Relaxed surfaces of NbAs (I41md)

Miller indices refer to the conventional cell with roughly a = 3.5 Å, c = 11.7 Å. A slab's termination, or an adsorbate's site, needn't be the most stable one. Unless it was free, the lattice is the bulk crystal's, which may come from another functional.

A (215) slab (16 As and 16 Nb atoms), relaxed in r2SCAN+rVV10 with the first 14 atoms held:
32
Lattice="7.7178 0 0 -3.8589 7.0154 0 0 0 24.2411" pbc="T T F"
As 5.402 0.064 10.084
Nb 6.174 2.556 10.29
As 0.772 3.784 10.406
Nb 3.859 6.701 11.257
As 2.315 0.913 11.373
Nb 3.087 3.406 11.579
As -2.315 4.633 11.695
Nb 4.631 0.535 12.546
As -0.772 1.762 12.662
Nb 0 4.255 12.869
As 2.315 5.482 12.984
Nb 1.544 1.384 13.835
As 3.859 2.612 13.951
Nb 4.631 5.104 14.158
As 0.214 5.481 7.237
As -0.688 1.924 7.736
Nb 4.731 0.829 7.839
Nb -1.931 4.146 7.908
As -3.153 6.325 8.679
Nb 2.298 5.056 8.769
As 3.758 2.93 8.933
Nb 1.54 1.691 9.11
Nb -0.791 5.847 9.871
As -0.794 6.316 14.173
Nb 6.141 2.243 15.147
Nb 1.491 6.022 15.339
As 0.793 3.499 15.436
As -0.076 0.194 15.64
Nb 3.244 3.112 16.262
Nb -1.583 6.798 16.464
As -2.237 4.347 16.603
As 4.474 0.937 16.903

A (219) slab (22 As and 22 Nb atoms), relaxed in r2SCAN+rVV10 with the first 16 atoms held:
44
Lattice="7.7178 0 0 -2.3153 9.0869 0 0 0 25.7383" pbc="T T F"
As -0.772 3.458 11.133
Nb 4.631 2.248 11.371
As -0.772 8.297 11.382
Nb 4.631 7.087 11.62
As 3.859 4.638 12.128
As 6.174 0.39 12.377
Nb 1.544 3.428 12.366
Nb 1.544 8.266 12.615
As 0.772 5.818 13.124
As 3.087 1.57 13.372
Nb 6.174 4.608 13.361
Nb 0.772 0.359 13.61
As 5.402 6.998 14.119
As 0 2.749 14.368
Nb 3.087 5.788 14.356
Nb 5.402 1.539 14.605
As 0.722 0.105 7.77
As 1.126 5.108 7.861
Nb 1.148 2.566 7.991
Nb -0.512 6.931 8.159
Nb 6.652 3.511 8.618
Nb 3.951 7.949 8.615
As 5.307 1.29 8.88
As 5.237 5.763 9.196
Nb 0.773 8.986 9.425
Nb 2.972 4.774 9.708
As 2.319 2.301 10.18
Nb -0.061 1.036 10.279
As 2.331 7.166 10.411
Nb 0.044 5.911 10.558
As 2.318 8.172 15.064
As 4.587 3.917 15.232
Nb -0.045 6.977 15.383
Nb 2.368 2.692 15.626
As 1.547 0.26 16.218
As 1.452 5.029 16.319
Nb 4.582 8.111 16.369
Nb -0.952 3.972 16.507
As 6.348 1.475 17.095
Nb 4.04 0.322 17.21
Nb 3.776 5.116 17.369
As 6.105 6.242 17.472
As 3.763 2.727 18.06
As 2.666 7.314 18.176

A (104) slab (20 As and 20 Nb atoms), relaxed in r2SCAN+rVV10 with the first 16 atoms held:
40
Lattice="3.4515 0 0 0 18.1081 0 0 0 25.2136" pbc="T T F"
Nb 1.726 5.1 10.74
Nb 0 9.627 10.74
As 0 3.161 11.123
As 1.726 7.688 11.123
Nb 0 12.838 11.857
Nb 1.726 17.365 11.857
As 1.726 10.9 12.24
As 0 15.427 12.24
Nb 1.726 2.468 12.974
Nb 0 6.995 12.974
As 0 0.53 13.357
As 1.726 5.057 13.357
Nb 0 10.206 14.09
Nb 1.726 14.733 14.09
As 1.726 8.268 14.474
As 0 12.795 14.474
As 0 2.347 7.353
As 1.726 16.082 7.641
Nb 0 17.932 7.589
Nb 1.726 4.195 7.993
Nb 1.726 7.727 8.647
As 1.726 10.216 8.612
As 0 5.916 8.74
Nb 0 12.075 9.046
Nb 1.726 1.916 9.51
Nb 0 15.542 9.61
As 1.726 13.66 10.021
As 0 18.105 10.059
Nb 0 4.45 15.228
Nb 1.726 17.986 15.266
As 0 16.037 15.517
As 1.726 2.475 15.638
Nb 0 7.527 16.203
Nb 1.726 12.038 16.331
As 1.726 5.711 16.814
As 0 10.079 16.757
Nb 0 1.488 17.29
Nb 1.726 15.264 17.259
As 0 13.451 17.796
As 1.726 17.786 17.928

A (211) slab (14 As and 14 Nb atoms), relaxed in r2SCAN+rVV10 with the first 10 atoms held:
28
Lattice="6.3467 0 0 -2.8155 7.1859 0 0 0 25.1098" pbc="T T F"
As -0.54 5.591 10.708
As 3.571 3.057 11.09
Nb 2.225 0.872 11.598
Nb 3.521 5.524 11.981
As 0.398 2.643 12.238
As 4.51 0.109 12.621
Nb 0.348 5.11 13.129
Nb 4.459 2.576 13.511
As -1.479 6.881 13.768
As 2.633 4.347 14.151
As -1.084 5.637 6.85
Nb 6.268 0.052 7.688
As 4.425 1.826 7.93
Nb 0.367 6.775 8.589
Nb 4.515 4.235 8.927
As 1.448 1.49 9.059
As 2.61 5.924 9.572
Nb 1.243 3.822 10.144
Nb 5.42 1.304 10.404
Nb 1.304 2.16 14.71
Nb 2.612 6.824 15.075
As -0.597 3.954 15.298
As 3.631 1.425 15.798
Nb -0.498 6.369 16.121
Nb 3.365 3.888 16.488
As 0.48 0.817 16.951
Nb 0.77 3.302 17.336
As 1.708 5.664 17.3

A (107) slab (14 As and 14 Nb atoms), relaxed in r2SCAN+rVV10 with the first 12 atoms held:
28
Lattice="3.4515 0 0 -1.7257 13.426 0 0 0 24.3058" pbc="T T F"
As 0 10.625 10.402
Nb 1.726 12.598 10.515
As 1.726 3.136 10.779
Nb 0 5.108 10.891
As 0 7.52 11.908
Nb 1.726 9.492 12.021
As 1.726 0.03 12.285
Nb 0 2.003 12.397
As 0 4.414 13.415
Nb 1.726 6.387 13.527
As 0 10.351 13.791
Nb 1.726 12.323 13.904
As 1.726 3.158 7.122
As 1.726 9.388 7.655
Nb 0 4.857 8.019
Nb 0 11.205 8.008
As 1.726 0.208 8.738
Nb 0 2.217 9.005
As 1.726 6.326 9.236
Nb 0 8.266 9.366
As 0 1.304 14.942
Nb 1.726 3.32 15.051
Nb 1.726 9.269 15.324
As 0 7.347 15.363
Nb 1.726 0.05 16.359
Nb 1.726 5.724 16.424
As 1.726 11.576 16.49
As 0 3.906 17.081

A (307) slab (22 As and 22 Nb atoms), relaxed in r2SCAN+rVV10 with the first 17 atoms held:
44
Lattice="3.4515 0 0 -1.7257 21.3273 0 0 0 25.4466" pbc="T T F"
Nb 1.726 1.887 10.542
As 1.726 18.052 11.183
Nb 1.726 12.061 11.253
As 0 0.116 11.42
Nb 1.726 15.453 11.49
As 0 10.291 12.131
Nb 0 4.301 12.202
Nb 0 7.692 12.439
As 0 13.683 12.368
As 1.726 2.53 13.079
Nb 0 17.867 13.15
As 1.726 5.922 13.316
Nb 0 21.259 13.387
As 1.726 16.097 14.027
Nb 1.726 10.106 14.098
Nb 1.726 13.498 14.335
As 1.726 19.489 14.264
As 1.726 6.618 7.3
Nb 1.726 4.194 7.81
As 1.726 19.848 8.023
Nb 1.726 0.475 8.148
As 0 2.34 8.335
Nb 1.726 17.466 8.778
As 0 11.95 9.031
Nb 1.726 13.876 9.094
Nb 0 6.245 9.366
As 0 15.734 9.37
Nb 0 9.517 9.72
Nb 0 19.826 10.202
As 1.726 4.505 10.277
As 1.726 7.825 10.475
As 0 8.329 14.952
Nb 0 2.305 15.087
As 0 11.734 15.14
Nb 0 5.734 15.255
As 1.726 0.515 15.999
Nb 0 15.864 16.014
Nb 0 19.225 16.126
As 1.726 4.042 16.151
Nb 1.726 8.366 16.818
As 1.726 14.063 16.933
Nb 1.726 11.425 17.025
As 1.726 17.594 17.104
As 0 9.827 18.112

A (104) slab (20 As and 20 Nb atoms), relaxed in r2SCAN+rVV10 with the first 16 atoms held:
40
Lattice="3.4515 0 0 0 18.1081 0 0 0 26.3303" pbc="T T F"
As 0 0.53 11.123
As 1.726 5.057 11.123
Nb 0 10.206 11.857
Nb 1.726 14.733 11.857
As 1.726 8.268 12.24
As 0 12.795 12.24
Nb 0 4.364 12.974
Nb 1.726 17.945 12.974
As 1.726 2.425 13.357
As 0 16.007 13.357
Nb 0 7.575 14.09
Nb 1.726 12.102 14.09
As 1.726 5.637 14.474
As 0 10.164 14.474
Nb 0 1.732 15.207
Nb 1.726 15.313 15.207
As 0 17.726 7.521
Nb 1.726 1.483 7.966
As 1.726 7.552 8.492
Nb 1.726 5.064 8.64
As 0 3.223 8.737
Nb 0 9.383 9.145
Nb 1.726 17.366 9.626
As 1.726 11.108 9.847
Nb 0 12.923 9.764
As 0 15.399 9.89
Nb 0 7.014 10.633
Nb 1.726 2.447 10.712
As 0 13.408 15.506
As 1.726 17.892 15.573
Nb 0 5.014 16.239
Nb 1.726 9.484 16.341
As 1.726 3.152 16.725
As 0 7.53 16.785
Nb 1.726 12.686 17.263
Nb 0 17.179 17.436
As 0 10.866 17.848
As 1.726 15.208 17.879
Nb 0 1.861 18.165
As 1.726 0.269 19.162

A (217) slab (20 As and 20 Nb atoms), relaxed in r2SCAN+rVV10 with the first 14 atoms held:
40
Lattice="7.7178 0 0 0.7718 7.9694 0 0 0 26.0428" pbc="T T F"
As 5.402 0.655 10.993
Nb 3.859 7.394 11.078
As 5.402 5.424 11.844
Nb 3.087 4.194 11.929
As 2.315 1.701 12.128
Nb 7.718 0.471 12.213
As 2.315 6.47 12.979
Nb 7.718 5.24 13.064
Nb 4.631 1.517 13.347
As 6.946 2.747 13.263
As 6.946 7.517 14.114
Nb 4.631 6.286 14.199
As 3.859 3.794 14.397
Nb 1.544 2.563 14.482
As 7.96 5.335 7.431
Nb 7.965 7.874 7.745
As 7.148 2.426 8.168
Nb 5.593 4.402 8.189
As 4.496 6.772 8.449
Nb 4.923 1.039 8.563
Nb 2.343 5.341 8.914
As 3.712 3.219 9.415
Nb 1.46 2.103 9.744
Nb 6.911 6.324 9.826
As 1.546 7.594 9.894
Nb 6.189 3.168 10.699
As 0.791 4.386 10.735
As 3.068 0.587 15.187
Nb 1.534 7.345 15.336
As 0.797 4.845 15.477
Nb 6.121 3.666 15.634
Nb 5.37 0.485 16.35
As 7.651 1.656 16.353
Nb 3.069 4.656 16.803
As 5.432 5.96 16.834
Nb 2.245 1.51 17.425
As 4.562 2.607 17.587
Nb 7.928 5.736 17.714
As 2.395 7.009 17.868
As 1.188 3.599 18.459

A (102) slab (14 As and 14 Nb atoms), relaxed in r2SCAN+rVV10 with the first 10 atoms held:
28
Lattice="3.4515 0 0 0 13.5996 0 0 0 25.1883" pbc="T T F"
Nb 1.726 2.41 10.852
Nb 1.726 12.61 10.852
As 0 0.706 11.851
As 0 10.905 11.851
Nb 0 4.934 12.339
Nb 0 8.334 12.339
As 1.726 3.23 13.338
As 1.726 6.629 13.338
Nb 1.726 0.658 13.826
Nb 1.726 10.858 13.826
As 1.726 6.765 7.26
Nb 1.726 4.411 7.993
Nb 1.726 0.708 8.583
As 0 2.605 8.696
As 0 12.37 8.659
Nb 0 6.662 9.347
Nb 0 9.983 9.506
As 1.726 5.002 10.401
As 1.726 8.327 10.351
As 0 9.143 14.802
As 0 12.554 14.75
Nb 0 6.572 15.288
Nb 0 3.139 15.354
As 1.726 4.941 16.294
As 1.726 1.402 16.386
Nb 1.726 9.313 16.66
Nb 1.726 12.376 16.654
As 0 10.861 17.853
